Relaxed structures from a DFT study of a vacancy of O at the 180° domain wall on (010) in polar orthorhombic (Pca21) HfO2

They can include metastable forms and reference structures, such as a clean host or a free molecule. Learned potentials proposed many of the starting structures, and made any amorphous part.

The defect with the wall at one place (Hf56O111, charge +2), relaxed in r2SCAN+rVV10:
167
Lattice="5.0433 5.2312 0 -5.0433 5.2312 0 -0.0003 0.0004 35.0607" pbc="T T T"
O -1.243 1.349 0.23
O -3.766 6.472 0.234
O 1.278 6.471 0.234
O -1.243 6.58 0.232
Hf 0.049 2.787 1.179
Hf -2.472 5.039 1.182
Hf 2.571 5.039 1.182
Hf 0.05 8.018 1.18
O -3.119 3.268 2.109
O 1.924 3.268 2.109
O -0.596 4.563 2.109
O -0.596 9.794 2.109
O -0.601 1.942 2.892
O -3.12 5.893 2.893
O 1.923 5.893 2.893
O -0.601 7.174 2.892
Hf 0.054 0.173 3.856
Hf 0.054 5.404 3.856
Hf -2.468 7.666 3.857
Hf 2.576 7.666 3.858
O -1.211 3.859 4.789
O -3.732 3.985 4.788
O 1.311 3.985 4.788
O -1.211 9.09 4.789
O 1.308 1.371 5.224
O -1.212 6.475 5.225
O 3.831 6.475 5.225
O 1.308 6.602 5.224
Hf 0.052 2.794 6.163
Hf -2.47 5.056 6.165
Hf 2.573 5.056 6.165
Hf 0.052 8.026 6.163
O -3.127 3.286 7.121
O 1.916 3.286 7.121
O -0.603 4.568 7.12
O -0.603 9.8 7.12
O -0.609 1.96 7.903
O -3.129 5.898 7.904
O 1.914 5.898 7.904
O -0.609 7.192 7.904
Hf 0.036 0.19 8.839
Hf 0.036 5.422 8.839
Hf -2.485 7.673 8.841
Hf 2.557 7.673 8.841
O 1.262 3.878 9.78
O -1.261 3.99 9.778
O 3.782 3.99 9.778
O 1.262 9.109 9.78
O 1.287 1.382 10.237
O -1.233 6.487 10.241
O 3.81 6.488 10.239
O 1.287 6.613 10.238
Hf -0.015 2.811 11.13
Hf -2.537 5.064 11.133
Hf 2.506 5.065 11.133
Hf -0.016 8.041 11.132
O -1.885 3.303 12.118
O 3.156 3.302 12.119
O -4.411 4.577 12.117
O 0.633 4.577 12.119
O 0.607 1.971 12.894
O -1.92 5.908 12.899
O 3.125 5.912 12.896
O 0.603 7.204 12.897
Hf -0.054 0.203 13.805
Hf -0.056 5.426 13.808
Hf -2.579 7.688 13.807
Hf 2.467 7.692 13.809
O 1.22 3.872 14.801
O -1.298 4.012 14.808
O 3.741 4.014 14.8
O 1.222 9.118 14.801
O 1.191 1.259 15.239
O -1.326 1.409 15.222
O 1.194 6.491 15.225
O -1.329 6.64 15.23
Hf -0.053 2.809 16.135
Hf -2.575 5.09 16.13
Hf 2.467 5.087 16.116
Hf -0.058 8.054 16.108
O 0.627 4.567 17.142
O -1.885 3.34 17.156
O 3.164 3.345 17.172
O 0.632 9.794 17.169
O 0.598 1.971 17.937
O -1.945 5.943 17.9
O 3.124 5.931 17.867
O 0.59 7.203 17.874
Hf -0.091 0.204 18.817
Hf -0.078 5.461 18.78
Hf -2.597 7.722 18.816
Hf 2.399 7.698 18.775
O 1.19 3.919 19.794
O -1.33 4.055 19.8
O 1.196 9.116 19.847
O 3.712 4.057 19.881
O 1.155 6.452 20.234
O -1.355 6.691 20.224
O 3.646 6.677 20.169
O 1.131 1.316 20.376
Hf -0.174 2.892 20.992
Hf -2.592 5.121 21.184
Hf 2.465 5.092 21.174
Hf -0.044 8.029 21.178
O -1.828 3.382 22.2
O -4.322 4.588 22.243
O 0.751 4.277 22.287
O -1.749 8.638 22.304
O 3.396 6.048 22.78
O 0.724 7.05 22.821
O -1.856 6.016 22.853
Hf 4.896 5.192 23.938
Hf -0.061 5.344 23.875
Hf 2.473 7.655 23.876
Hf -2.443 7.71 23.973
O 1.172 3.732 24.845
O -1.364 4.015 24.832
O 3.681 3.971 24.94
O -3.848 6.399 24.893
O 1.157 8.943 24.872
O 1.208 6.358 25.198
O 3.723 6.582 25.23
O -1.3 6.608 25.265
Hf -0.107 2.758 26.241
Hf -2.613 5.039 26.246
Hf 2.42 5.044 26.322
Hf -0.04 7.946 26.316
O -1.904 3.297 27.181
O 0.618 4.505 27.203
O -1.864 8.514 27.227
O 0.624 9.765 27.162
O 0.723 1.845 27.81
O -1.833 5.904 27.884
O 3.206 5.929 27.914
O 0.717 7.091 27.916
Hf -0.029 0.138 28.941
Hf -2.549 7.645 28.941
Hf -0.034 5.364 28.961
Hf 2.503 7.66 28.965
O 1.209 3.808 29.841
O 1.208 9.05 29.838
O -1.312 3.981 29.853
O 3.736 3.985 29.853
O -3.806 6.441 30.244
O -1.268 1.358 30.265
O 1.248 6.446 30.275
O -1.278 6.586 30.262
Hf -0.035 2.771 31.274
Hf -2.564 5.036 31.275
Hf 2.488 5.031 31.272
Hf -0.038 8.002 31.27
O -1.899 3.259 32.177
O 0.624 4.55 32.176
O -1.898 8.486 32.179
O 0.623 9.782 32.175
O 0.664 1.92 32.949
O -1.865 5.886 32.951
O 3.18 5.888 32.95
O 0.655 7.158 32.955
Hf 0.002 0.164 33.948
Hf 0.003 5.396 33.946
Hf -2.518 7.652 33.95
Hf 2.522 7.652 33.947
O -1.217 3.847 34.835
O -3.738 3.974 34.834
O 1.306 3.973 34.833
O -1.217 9.079 34.836

The defect with the wall at one place (Hf56O111, charge +2), relaxed in r2SCAN+rVV10:
167
Lattice="5.0433 5.2312 0 -5.0433 5.2312 0 -0.0003 0.0004 35.0607" pbc="T T T"
O 1.177 1.232 0.23
O 1.177 6.464 0.23
O -1.346 6.589 0.232
O 3.697 6.589 0.233
Hf -0.042 2.781 1.125
Hf -2.564 5.035 1.121
Hf 2.479 5.036 1.124
Hf -0.043 8.012 1.125
O 1.832 3.268 2.109
O -0.694 4.543 2.11
O 4.351 4.544 2.111
O 1.831 8.5 2.111
O -0.658 1.937 2.891
O -3.186 5.875 2.886
O 1.861 5.872 2.889
O -0.66 7.165 2.888
Hf 0.001 0.157 3.799
Hf -0.003 5.385 3.801
Hf -2.525 7.643 3.797
Hf 2.52 7.651 3.8
O -1.28 3.833 4.8
O -3.799 3.974 4.793
O 1.242 3.959 4.793
O -1.277 9.062 4.792
O 1.273 1.355 5.23
O -1.253 6.436 5.213
O 3.793 6.437 5.221
O 1.27 6.585 5.217
Hf -0.004 2.756 6.122
Hf -2.526 5.037 6.127
Hf 2.522 5.022 6.099
Hf -0.003 7.99 6.108
O -0.694 4.506 7.147
O 1.838 8.509 7.133
O 1.832 3.282 7.161
O -0.7 9.732 7.163
O -0.635 1.902 7.891
O -3.177 5.875 7.928
O 1.875 5.873 7.866
O -0.66 7.146 7.858
Hf 0.017 0.123 8.808
Hf 0.065 5.379 8.766
Hf -2.488 7.642 8.809
Hf 2.542 7.616 8.771
O -1.25 3.791 9.79
O -3.77 3.927 9.785
O 1.267 3.961 9.839
O -1.248 9.02 9.873
O -1.182 6.4 10.16
O 3.819 6.386 10.216
O 1.309 6.625 10.225
O -3.71 6.53 10.367
Hf -2.406 4.955 10.983
Hf 0.012 2.726 11.175
Hf 2.508 5.049 11.17
Hf 0 7.985 11.165
O 1.741 3.26 12.235
O -0.752 4.464 12.191
O -3.331 3.57 12.278
O 4.212 4.439 12.296
O -0.727 1.831 12.844
O 1.738 6.029 12.812
O -0.935 7.029 12.77
Hf -0.011 5.423 13.867
Hf 2.522 7.735 13.867
Hf -2.433 7.886 13.93
Hf 4.905 5.369 13.964
O -1.218 3.833 14.824
O -3.753 4.116 14.836
O 1.265 1.449 14.884
O 1.304 4.136 14.863
O -1.22 9.108 14.931
O -1.262 6.497 15.221
O 1.253 6.721 15.188
O 3.76 6.472 15.256
Hf 0.031 2.808 16.237
Hf -2.475 5.09 16.233
Hf 2.501 5.133 16.307
Hf 0.041 8.036 16.313
O -3.2 3.343 17.193
O 1.837 3.315 17.154
O -0.678 4.551 17.171
O 4.325 4.565 17.218
O -3.306 6.003 17.801
O -0.75 1.945 17.875
O 1.744 5.988 17.907
O -0.746 7.151 17.905
Hf -0.033 0.204 18.932
Hf -2.553 7.71 18.933
Hf -0.042 5.42 18.956
Hf 2.495 7.715 18.952
O -1.27 3.867 19.845
O -3.792 4.041 19.832
O 1.252 4.03 19.83
O -1.275 9.095 19.843
O 1.223 1.408 20.235
O -1.314 6.49 20.256
O 3.739 6.493 20.253
O 1.212 6.633 20.266
Hf -0.018 2.812 21.266
Hf -2.548 5.077 21.265
Hf 2.499 5.077 21.26
Hf -0.027 8.048 21.263
O 1.837 3.298 22.167
O -0.684 4.589 22.168
O 4.358 4.593 22.171
O 1.836 8.529 22.167
O -0.718 1.961 22.942
O -3.247 5.929 22.939
O 1.805 5.922 22.946
O -0.719 7.191 22.941
Hf -0.064 0.196 23.941
Hf -0.061 5.427 23.939
Hf -2.584 7.684 23.939
Hf 2.458 7.683 23.937
O 1.156 3.874 24.825
O -1.364 4.001 24.827
O 3.679 4 24.828
O 1.156 9.106 24.825
O 1.185 1.376 25.286
O -1.338 6.498 25.282
O 3.705 6.498 25.284
O 1.184 6.608 25.286
Hf -0.109 2.808 26.234
Hf -2.63 5.06 26.231
Hf 2.412 5.06 26.232
Hf -0.109 8.039 26.235
O -1.985 3.285 27.162
O 3.058 3.285 27.162
O 0.539 4.579 27.162
O 0.539 9.81 27.162
O 0.54 1.954 27.945
O -1.979 5.905 27.944
O 3.064 5.905 27.945
O 0.54 7.186 27.946
Hf -0.112 0.181 28.91
Hf -0.113 5.412 28.91
Hf -2.634 7.674 28.908
Hf 2.41 7.674 28.908
O 1.152 3.861 29.841
O -1.369 3.988 29.841
O 3.675 3.988 29.841
O 1.152 9.093 29.841
O 1.155 1.245 30.277
O 1.155 6.476 30.277
O -1.368 6.603 30.277
O 3.676 6.603 30.278
Hf -0.11 2.791 31.218
Hf -2.632 5.052 31.216
Hf 2.412 5.052 31.216
Hf -0.11 8.022 31.218
O -1.977 3.278 32.173
O 3.067 3.278 32.173
O 0.547 4.56 32.174
O 0.547 9.792 32.174
O 0.549 1.948 32.957
O -1.971 5.886 32.956
O 3.072 5.886 32.957
O 0.549 7.179 32.957
Hf -0.094 0.173 33.894
Hf -0.094 5.405 33.894
Hf -2.616 7.656 33.892
Hf 2.428 7.655 33.892
O -1.319 3.856 34.83
O 1.201 3.968 34.833
O -1.319 9.087 34.831
O 1.202 9.199 34.833

The defect with the wall at one place (Hf56O111, charge +2), relaxed in r2SCAN+rVV10:
167
Lattice="5.0433 5.2312 0 -5.0433 5.2312 0 -0.0003 0.0004 35.0607" pbc="T T T"
O -1.264 1.366 0.231
O -3.787 6.481 0.234
O 1.256 6.481 0.233
O -1.264 6.597 0.231
Hf 0.031 2.799 1.153
Hf -2.491 5.052 1.155
Hf 2.553 5.052 1.155
Hf 0.031 8.03 1.152
O -3.14 3.285 2.109
O 1.903 3.285 2.109
O -0.617 4.572 2.109
O -0.617 9.803 2.109
O -0.609 1.96 2.892
O -3.129 5.901 2.893
O 1.914 5.901 2.893
O -0.609 7.191 2.892
Hf 0.044 0.187 3.828
Hf 0.043 5.419 3.828
Hf -2.477 7.678 3.83
Hf 2.565 7.677 3.83
O -1.23 3.874 4.789
O -3.75 3.997 4.789
O 1.293 3.998 4.788
O -1.23 9.104 4.79
O 1.304 1.385 5.224
O -1.217 6.486 5.225
O 3.827 6.486 5.224
O 1.304 6.617 5.225
Hf 0.04 2.806 6.135
Hf -2.483 5.07 6.138
Hf 2.56 5.071 6.14
Hf 0.039 8.036 6.139
O -3.143 3.305 7.123
O 1.901 3.304 7.121
O -0.62 4.575 7.123
O -0.619 9.807 7.122
O -0.612 1.977 7.901
O -3.134 5.908 7.906
O 1.912 5.907 7.907
O -0.613 7.207 7.906
Hf 0.031 0.207 8.812
Hf 0.032 5.432 8.816
Hf -2.494 7.682 8.815
Hf 2.557 7.688 8.817
O 1.258 3.886 9.779
O -1.26 3.997 9.785
O 3.778 3.999 9.778
O 1.261 9.132 9.781
O -1.235 6.497 10.244
O 3.811 6.497 10.236
O 1.287 6.634 10.237
O 1.286 1.397 10.251
Hf -0.02 2.817 11.121
Hf -2.543 5.081 11.116
Hf 2.5 5.079 11.102
Hf -0.025 8.062 11.093
O -1.887 3.319 12.122
O 3.161 3.325 12.137
O -4.415 4.583 12.134
O 0.624 4.588 12.106
O 0.592 1.985 12.94
O -1.953 5.928 12.905
O 3.115 5.915 12.874
O 0.582 7.221 12.88
Hf -0.079 0.207 13.803
Hf -0.066 5.466 13.767
Hf -2.584 7.718 13.803
Hf 2.412 7.693 13.762
O 1.203 3.926 14.771
O -1.318 4.048 14.776
O 1.209 9.123 14.826
O 3.726 4.048 14.859
O -1.38 1.439 15.16
O 1.172 6.458 15.223
O -1.338 6.684 15.213
O 1.149 1.323 15.364
Hf -0.159 2.894 15.972
Hf -2.58 5.12 16.165
Hf 2.478 5.089 16.154
Hf -0.032 8.031 16.16
O -1.819 3.379 17.18
O -4.315 4.592 17.223
O 0.759 4.281 17.267
O -1.741 8.636 17.284
O -1.851 6.013 17.838
O 3.391 6.043 17.768
O 0.723 7.055 17.809
Hf 4.898 5.191 18.919
Hf -0.056 5.343 18.857
Hf 2.476 7.656 18.858
Hf -2.439 7.71 18.954
O 1.173 3.731 19.826
O -1.362 4.015 19.815
O 3.683 3.97 19.922
O -3.845 6.398 19.872
O 1.159 8.944 19.855
O 1.21 6.358 20.18
O -1.297 6.607 20.247
O 3.726 6.581 20.213
Hf -0.107 2.759 21.224
Hf -2.613 5.041 21.227
Hf 2.42 5.043 21.303
Hf -0.04 7.947 21.299
O 0.625 9.764 22.146
O -1.903 3.299 22.164
O 0.619 4.505 22.186
O -1.862 8.515 22.211
O 0.723 1.844 22.789
O -1.833 5.905 22.864
O 3.205 5.931 22.894
O 0.715 7.09 22.898
Hf -0.035 0.137 23.923
Hf -0.039 5.364 23.942
Hf -2.555 7.646 23.922
Hf 2.497 7.661 23.947
O 1.201 3.803 24.828
O -1.32 3.986 24.841
O 3.728 3.989 24.84
O 1.201 9.046 24.826
O -1.273 1.364 25.244
O -3.811 6.435 25.222
O -1.283 6.592 25.24
O 1.243 6.44 25.254
Hf -0.04 2.768 26.26
Hf -2.569 5.04 26.26
Hf 2.484 5.035 26.257
Hf -0.043 7.999 26.255
O -1.883 3.275 27.181
O 0.64 4.535 27.181
O -1.882 8.502 27.184
O 0.638 9.767 27.18
O 0.673 1.901 27.913
O -1.856 5.906 27.916
O 3.188 5.909 27.915
O 0.663 7.139 27.92
Hf -0.024 0.156 28.932
Hf -0.023 5.388 28.93
Hf -2.544 7.66 28.934
Hf 2.496 7.661 28.932
O 1.227 3.837 29.845
O -1.296 3.984 29.845
O 3.748 3.985 29.846
O 1.227 9.069 29.846
O -1.278 1.363 30.269
O -3.802 6.46 30.271
O 1.242 6.46 30.272
O -1.278 6.593 30.272
Hf -0.033 2.784 31.244
Hf -2.554 5.044 31.246
Hf 2.489 5.044 31.247
Hf -0.032 8.015 31.245
O -1.898 3.271 32.176
O 3.145 3.27 32.176
O 0.622 4.561 32.175
O 0.622 9.792 32.176
O 0.638 1.943 32.955
O -1.885 5.893 32.956
O 3.158 5.893 32.956
O 0.639 7.174 32.956
Hf -0.014 0.178 33.92
Hf -0.014 5.409 33.92
Hf -2.536 7.663 33.922
Hf 2.508 7.664 33.922
O -1.24 3.864 34.836
O -3.76 3.982 34.834
O 1.283 3.982 34.833
O -1.24 9.095 34.835

The defect with the wall at one place (Hf56O111, charge +2), relaxed in r2SCAN+rVV10:
167
Lattice="5.0433 5.2312 0 -5.0433 5.2312 0 -0.0003 0.0004 35.0607" pbc="T T T"
O -1.27 1.369 0.23
O -3.793 6.484 0.233
O 1.251 6.484 0.233
O -1.27 6.6 0.23
Hf 0.024 2.802 1.152
Hf -2.498 5.057 1.155
Hf 2.545 5.057 1.155
Hf 0.024 8.034 1.152
O -3.151 3.291 2.11
O 1.892 3.291 2.11
O -0.627 4.574 2.11
O -0.627 9.806 2.11
O -0.621 1.965 2.89
O -3.14 5.906 2.891
O 1.904 5.906 2.892
O -0.621 7.196 2.89
Hf 0.033 0.193 3.827
Hf 0.033 5.424 3.827
Hf -2.488 7.684 3.83
Hf 2.555 7.683 3.83
O -1.242 3.876 4.794
O -3.762 4.007 4.793
O 1.281 4.007 4.793
O -1.242 9.107 4.794
O 1.292 1.398 5.221
O -1.229 6.486 5.221
O 3.815 6.487 5.222
O 1.291 6.63 5.221
Hf 0.023 2.81 6.139
Hf -2.5 5.08 6.141
Hf 2.543 5.081 6.142
Hf 0.022 8.041 6.139
O -3.186 3.329 7.144
O 1.86 3.328 7.143
O -0.662 4.567 7.143
O 4.384 4.569 7.143
O -0.645 1.972 7.89
O -3.168 5.934 7.888
O 1.877 5.932 7.888
O -0.649 7.2 7.886
Hf 0.027 0.208 8.815
Hf 0.024 5.436 8.815
Hf -2.497 7.698 8.817
Hf 2.55 7.704 8.818
O -1.258 3.891 9.816
O -3.773 4.03 9.812
O 1.266 4.02 9.806
O -1.252 9.122 9.807
O -1.224 1.269 10.241
O 1.298 1.411 10.246
O -1.225 6.502 10.236
O 1.294 6.649 10.228
Hf 0.023 2.822 11.141
Hf -2.5 5.098 11.143
Hf 2.54 5.088 11.119
Hf 0.021 8.058 11.121
O -3.177 3.346 12.146
O 1.89 3.326 12.142
O -0.643 4.594 12.134
O 4.39 4.594 12.158
O -0.614 2.002 12.937
O 1.873 5.943 12.88
O -0.631 7.248 12.912
O -3.145 5.928 12.969
Hf 0.025 0.196 13.821
Hf 0.02 5.483 13.789
Hf -2.496 7.713 13.831
Hf 2.511 7.677 13.799
O 1.238 3.94 14.761
O -1.286 4.026 14.76
O 3.768 3.996 14.844
O 1.251 9.125 14.829
O -1.232 6.513 15.249
O 3.783 6.49 15.209
O 1.287 6.602 15.255
O 1.276 1.459 15.379
Hf -0.125 2.897 15.963
Hf -2.546 5.105 16.169
Hf 2.522 5.058 16.153
Hf 0.004 8.028 16.162
O -1.832 3.325 17.152
O 0.727 4.309 17.238
O -4.346 4.633 17.193
O -1.771 8.587 17.248
O 3.325 5.984 17.828
O -1.863 5.968 17.874
O 0.683 7.087 17.855
Hf 4.915 5.195 18.933
Hf -0.039 5.343 18.868
Hf 2.484 7.641 18.869
Hf -2.416 7.688 18.956
O 1.199 3.735 19.809
O -1.339 3.993 19.809
O 3.71 3.95 19.915
O -3.834 6.41 19.89
O 1.181 8.957 19.851
O 1.23 6.365 20.198
O 3.747 6.569 20.226
O -1.279 6.588 20.263
Hf -0.08 2.754 21.218
Hf -2.59 5.028 21.23
Hf 2.443 5.034 21.301
Hf -0.02 7.943 21.298
O 0.639 9.761 22.145
O -1.887 3.288 22.161
O 0.634 4.503 22.179
O -1.85 8.504 22.207
O 0.728 1.843 22.797
O -1.828 5.895 22.872
O 3.21 5.92 22.9
O 0.719 7.091 22.906
Hf -0.023 0.133 23.924
Hf -0.027 5.359 23.942
Hf -2.543 7.64 23.924
Hf 2.509 7.656 23.947
O 1.213 3.801 24.827
O -1.308 3.981 24.841
O 3.739 3.984 24.839
O 1.213 9.043 24.827
O -1.262 1.359 25.245
O -3.8 6.433 25.224
O -1.271 6.586 25.242
O 1.254 6.437 25.255
Hf -0.03 2.766 26.259
Hf -2.559 5.036 26.26
Hf 2.494 5.031 26.257
Hf -0.033 7.996 26.254
O -1.875 3.271 27.181
O 0.648 4.533 27.18
O -1.874 8.498 27.183
O 0.646 9.765 27.18
O 0.678 1.899 27.914
O -1.851 5.904 27.917
O 3.194 5.906 27.915
O 0.669 7.137 27.921
Hf -0.019 0.155 28.932
Hf -0.019 5.387 28.93
Hf -2.54 7.659 28.934
Hf 2.5 7.66 28.932
O 1.23 3.836 29.845
O -1.293 3.983 29.845
O 3.75 3.984 29.846
O 1.23 9.068 29.846
O -1.276 1.361 30.269
O -3.799 6.46 30.271
O 1.245 6.46 30.272
O -1.275 6.592 30.272
Hf -0.032 2.784 31.243
Hf -2.552 5.044 31.246
Hf 2.49 5.044 31.246
Hf -0.031 8.015 31.244
O -1.898 3.271 32.176
O 3.145 3.271 32.176
O 0.621 4.562 32.175
O 0.621 9.793 32.175
O 0.636 1.944 32.955
O -1.888 5.895 32.956
O 3.156 5.895 32.955
O 0.636 7.175 32.955
Hf -0.018 0.18 33.918
Hf -0.018 5.411 33.919
Hf -2.54 7.666 33.921
Hf 2.504 7.666 33.921
O -1.245 3.867 34.836
O -3.765 3.985 34.833
O 1.278 3.985 34.833
O -1.245 9.098 34.836

The defect with the wall at one place (Hf56O111, charge +2), relaxed in r2SCAN+rVV10:
167
Lattice="5.0433 5.2312 0 -5.0433 5.2312 0 -0.0003 0.0004 35.0607" pbc="T T T"
O 1.194 1.254 0.227
O 1.194 6.485 0.227
O -1.33 6.601 0.23
O 3.714 6.601 0.23
Hf -2.554 5.051 1.148
Hf 2.49 5.051 1.148
Hf -0.032 2.797 1.151
Hf -0.032 8.029 1.151
O 1.841 3.279 2.106
O -0.683 4.563 2.106
O 4.36 4.563 2.106
O 1.841 8.51 2.106
O -0.668 1.947 2.887
O -3.192 5.89 2.886
O 1.851 5.89 2.886
O -0.668 7.178 2.887
Hf -0.014 0.17 3.826
Hf -0.013 5.401 3.825
Hf -2.535 7.662 3.823
Hf 2.508 7.661 3.823
O -1.285 3.846 4.789
O -3.807 3.978 4.789
O 1.236 3.979 4.79
O -1.285 9.077 4.789
O 1.249 1.367 5.216
O -1.274 6.455 5.215
O 3.769 6.456 5.217
O 1.249 6.599 5.216
Hf -0.02 2.774 6.137
Hf -2.541 5.043 6.133
Hf 2.502 5.044 6.136
Hf -0.02 8.004 6.137
O 1.821 3.286 7.139
O -0.705 4.524 7.14
O 4.34 4.525 7.141
O 1.82 8.518 7.14
O -0.679 1.922 7.883
O -3.207 5.888 7.879
O 1.84 5.886 7.882
O -0.681 7.15 7.88
Hf -0.002 0.152 8.811
Hf -0.005 5.381 8.813
Hf -2.527 7.644 8.808
Hf 2.517 7.652 8.811
O -1.283 3.826 9.815
O -3.802 3.975 9.808
O 1.239 3.962 9.809
O -1.28 9.055 9.808
O 1.272 1.357 10.239
O -1.254 6.431 10.223
O 3.791 6.431 10.229
O 1.27 6.586 10.227
Hf -0.008 2.753 11.135
Hf -2.529 5.034 11.14
Hf 2.519 5.02 11.114
Hf -0.007 7.986 11.124
O 1.838 8.501 12.142
O 1.828 3.277 12.17
O -0.695 4.505 12.159
O -0.701 9.731 12.171
O -0.649 1.899 12.903
O -3.188 5.867 12.939
O 1.86 5.864 12.885
O -0.67 7.142 12.877
Hf -0.001 0.124 13.823
Hf 0.045 5.376 13.785
Hf -2.51 7.636 13.822
Hf 2.524 7.606 13.786
O -1.267 3.792 14.789
O 1.247 3.948 14.847
O 1.252 9.142 14.784
O -1.272 9.029 14.864
O -1.207 6.413 15.187
O 3.796 6.396 15.234
O 1.291 6.606 15.257
O -3.739 6.512 15.37
Hf -2.426 4.939 15.984
Hf -0.006 2.722 16.19
Hf 2.491 5.037 16.175
Hf -0.02 7.99 16.163
O 1.777 3.209 17.213
O -0.718 4.496 17.16
O 4.264 4.476 17.24
O -3.293 3.518 17.25
O -0.893 7.072 17.835
O -0.747 1.877 17.889
O 1.761 5.951 17.885
Hf -0.081 5.427 18.887
Hf 2.431 7.703 18.899
Hf 4.821 5.375 18.956
Hf -2.506 7.856 18.959
O -1.429 4.05 19.783
O -3.768 6.491 19.838
O 1.077 9.084 19.801
O 1.106 3.881 19.863
O 3.605 4.062 19.904
O 1.182 6.613 20.244
O 3.701 6.537 20.293
O -1.322 6.56 20.271
Hf -0.172 2.855 21.233
Hf -2.654 5.107 21.219
Hf 2.343 5.12 21.317
Hf -0.105 8.037 21.277
O -1.978 3.338 22.143
O 0.548 9.849 22.13
O 3.068 3.336 22.177
O 0.508 4.604 22.179
O 0.621 1.924 22.794
O -1.945 5.952 22.896
O 3.089 5.972 22.937
O 0.593 7.19 22.921
Hf -0.111 0.198 23.922
Hf -2.63 7.706 23.921
Hf -0.124 5.439 23.954
Hf 2.413 7.722 23.951
O 1.126 3.869 24.82
O -1.395 4.039 24.837
O 3.656 4.038 24.832
O 1.125 9.113 24.828
O 1.156 1.267 25.219
O -1.349 1.42 25.249
O 1.169 6.506 25.262
O -1.362 6.649 25.252
Hf -0.113 2.822 26.259
Hf -2.646 5.093 26.257
Hf 2.411 5.087 26.251
Hf -0.117 8.054 26.259
O -1.961 3.324 27.178
O 3.084 3.321 27.18
O 0.567 4.587 27.175
O 0.563 9.819 27.178
O 0.596 1.947 27.911
O -1.93 5.949 27.917
O 3.113 5.951 27.914
O 0.584 7.186 27.923
Hf -0.097 0.196 28.934
Hf -0.095 5.427 28.93
Hf -2.615 7.698 28.931
Hf 2.425 7.699 28.929
O 1.155 3.871 29.841
O -1.365 4.017 29.843
O 3.678 4.018 29.844
O 1.155 9.104 29.843
O 1.172 1.262 30.269
O 1.173 6.492 30.27
O -1.349 6.625 30.27
O 3.693 6.626 30.268
Hf -0.102 2.81 31.244
Hf -2.623 5.07 31.241
Hf 2.419 5.07 31.242
Hf -0.101 8.041 31.245
O -1.969 3.292 32.172
O 3.074 3.292 32.172
O 0.556 4.583 32.173
O 0.555 9.814 32.173
O 0.57 1.96 32.953
O -1.95 5.909 32.952
O 3.094 5.91 32.952
O 0.57 7.191 32.953
Hf -0.079 0.189 33.919
Hf -0.08 5.42 33.92
Hf -2.601 7.674 33.916
Hf 2.443 7.674 33.917
O -1.302 3.869 34.829
O -3.825 3.988 34.832
O 1.218 3.988 34.832
O -1.302 9.1 34.829
